Zr3VCo2 (Fmm2)

Zr3VCo2 was derived from Nb2Co (I4/mcm; itself a constructed crystal) by replacing Nb by V, then replacing 75% of the V by Zr in an ordered pattern.

Structure relaxed by r2SCAN in the program VASP. Relaxed separately: PBEsol (VASP) and the machine-learned potential PET-OMat-S.

Computing times, on virtual CPUs of a shared Intel Xeon server
Method | k-points | One run
r2SCAN (VASP) | 10×10×10 | 3.8 min on 12 CPUs
PBEsol (VASP) | 10×10×10 | 2.5 min on 2 CPUs
r2SCAN-L (VASP) | 10×10×10 | 2.6 min on 6 CPUs
PET-OMat-S | n/a | under 1 s on 1 CPU
One run is the wall time to compute the 6-atom cell from scratch, at fixed geometry with those k-points, plus any analysis of its bands, orbitals and charges, which differs between methods.

A machine-learned potential finds that this structure, once disturbed, distorts and gains at least 20 meV per atom. The properties listed below are for a state with no moment on Co. The density of states is a broadened average over interpolated bands, and can be 20% or more from the value at the Fermi level itself.

data_Zr3VCo2
_symmetry_space_group_name_H-M 'Fmm2'
_symmetry_Int_Tables_number 42
_cell_length_a 5.292
_cell_length_b 8.639
_cell_length_c 8.758
_cell_angle_alpha 90
_cell_angle_beta 90
_cell_angle_gamma 90
loop_
_atom_site_label
_atom_site_fract_x
_atom_site_fract_y
_atom_site_fract_z
Co1 0.25 0.25 0.2541
Zr1 0 0.1694 0.0007
V1 0 0 0.3289
Zr2 0 0 0.6615

Property | r2SCAN | PBEsol | PET-OMat-S
Formation energy (eV/atom) | −0.050 | −0.158 | −0.139
Volume per atom (Å³) | 16.69 | 16.17 | 16.90
Density of states within 0.4 eV of E_F (states/eV per atom) | 1.22 | 1.30 | n/a

It has no band gap in r2SCAN, and the states at the Fermi level are mainly Zr d, V d and Co d.

At 0 K, PET-OMat-S finds almost no stiffness against one strain.